Relaxed crystal structures

MgSiO3 (Pnma), relaxed in HSE06:
{"group": "Pnma", "cell": {"a": 4.923, "b": 6.888, "c": 4.767}, "sites": [["Mg", "4c", 0.0568, 0.25, 0.485], ["Si", "4a", 0, 0, 0], ["O", "4c", 0.4661, 0.25, 0.6028], ["O", "8d", 0.2018, 0.5531, 0.6969]]}

BeSiO3 (Ibca), relaxed in HSE06:
{"group": "Ibca", "cell": {"a": 8.542, "b": 10.806, "c": 4.688}, "sites": [["Be", "8e", 0, 0.25, 0.3258], ["Si", "8d", 0.25, 0.0912, 0], ["O", "8c", 0.3056, 0, 0.25], ["O", "16f", 0.1006, 0.1778, 0.0756]]}

LiPO3 (C2/c), relaxed in HSE06:
{"group": "C2/c", "cell": {"a": 10.324, "b": 9.828, "c": 4.934, "beta": 115.8}, "sites": [["Li", "4e", 0, 0.8172, 0.25], ["Li", "4e", 0, 0.1992, 0.25], ["P", "8f", 0.2876, 0.0891, 0.2665], ["O", "8f", 0.1287, 0.1047, 0.1272], ["O", "8f", 0.3808, 0.211, 0.3823], ["O", "8f", 0.3367, 0.0192, 0.0343]]}

LiPO3 (Pbcn), relaxed in HSE06:
{"group": "Pbcn", "cell": {"a": 9.312, "b": 9.83, "c": 4.962}, "sites": [["Li", "4c", 0, 0.8042, 0.25], ["Li", "4c", 0, 0.1872, 0.25], ["P", "8d", 0.2865, 0.0894, -0.0162], ["O", "8d", 0.128, 0.1054, -0.0087], ["O", "8d", 0.3798, 0.2119, -0.0012], ["O", "8d", 0.336, 0.0114, 0.7179]]}

LiPO3 (Pbcn), relaxed in r2SCAN:
{"group": "Pbcn", "cell": {"a": 9.175, "b": 9.163, "c": 4.94}, "sites": [["Li", "4c", 0, 0.8884, 0.25], ["Li", "4c", 0, 0.2175, 0.25], ["P", "8d", 0.2912, 0.091, 0.0768], ["O", "8d", 0.1287, 0.0862, 0.0689], ["O", "8d", 0.3705, 0.2314, 0.0429], ["O", "8d", 0.3517, -0.0198, 0.8504]]}

LiPO3 (P-1), relaxed in HSE06:
{"group": "P-1", "cell": {"a": 7.28, "b": 11.995, "c": 7.073, "alpha": 93.9, "beta": 97.18, "gamma": 111.58}, "sites": [["Li", "2i", 0.8622, 0.8788, 0.9532], ["Li", "2i", 0.7085, 0.5138, 0.8059], ["Li", "2i", 0.4554, 0.279, 0.8352], ["Li", "2i", 0.2652, 0.9568, 0.7878], ["Li", "2i", -0.0164, 0.7167, 0.7167], ["P", "2i", 0.2408, 0.1267, 0.464], ["P", "2i", 0.2669, 0.4632, 0.6435], ["P", "2i", 0.4275, 0.7413, 0.7374], ["P", "2i", 0.7408, 0.0753, 0.7808], ["P", "2i", 0.933, 0.3385, 0.8583], ["O", "2i", 0.9321, 0.6527, 0.9599], ["O", "2i", 0.5823, 0.7613, 0.9087], ["O", "2i", 0.7522, 0.3677, 0.8657], ["O", "2i", 0.4156, 0.4355, 0.7755], ["O", "2i", 0.5322, 0.0599, 0.7873], ["O", "2i", 0.2277, 0.1422, 0.6703], ["O", "2i", 0.2706, 0.7923, 0.7472], ["O", "2i", 0.909, 0.8559, 0.6838], ["O", "2i", 0.2405, 0.9944, 0.4127], ["O", "2i", 0.7702, 0.5819, 0.5644], ["O", "2i", 0.8489, 0.0432, 0.9509], ["O", "2i", 0.5375, 0.7871, 0.559], ["O", "2i", 0.3144, 0.6033, 0.659], ["O", "2i", 0.0541, 0.4198, 0.7134], ["O", "2i", 0.8704, 0.2081, 0.7413]]}

LiPO3 (Ibam), relaxed in HSE06:
{"group": "Ibam", "cell": {"a": 4.809, "b": 10.781, "c": 9.326}, "sites": [["Li", "4a", 0, 0, 0.25], ["Li", "4b", 0.5, 0, 0.25], ["P", "8j", 0.212, 0.1628, 0], ["O", "8j", 0.0986, 0.7837, 0], ["O", "16k", 0.2496, 0.4057, 0.3633]]}
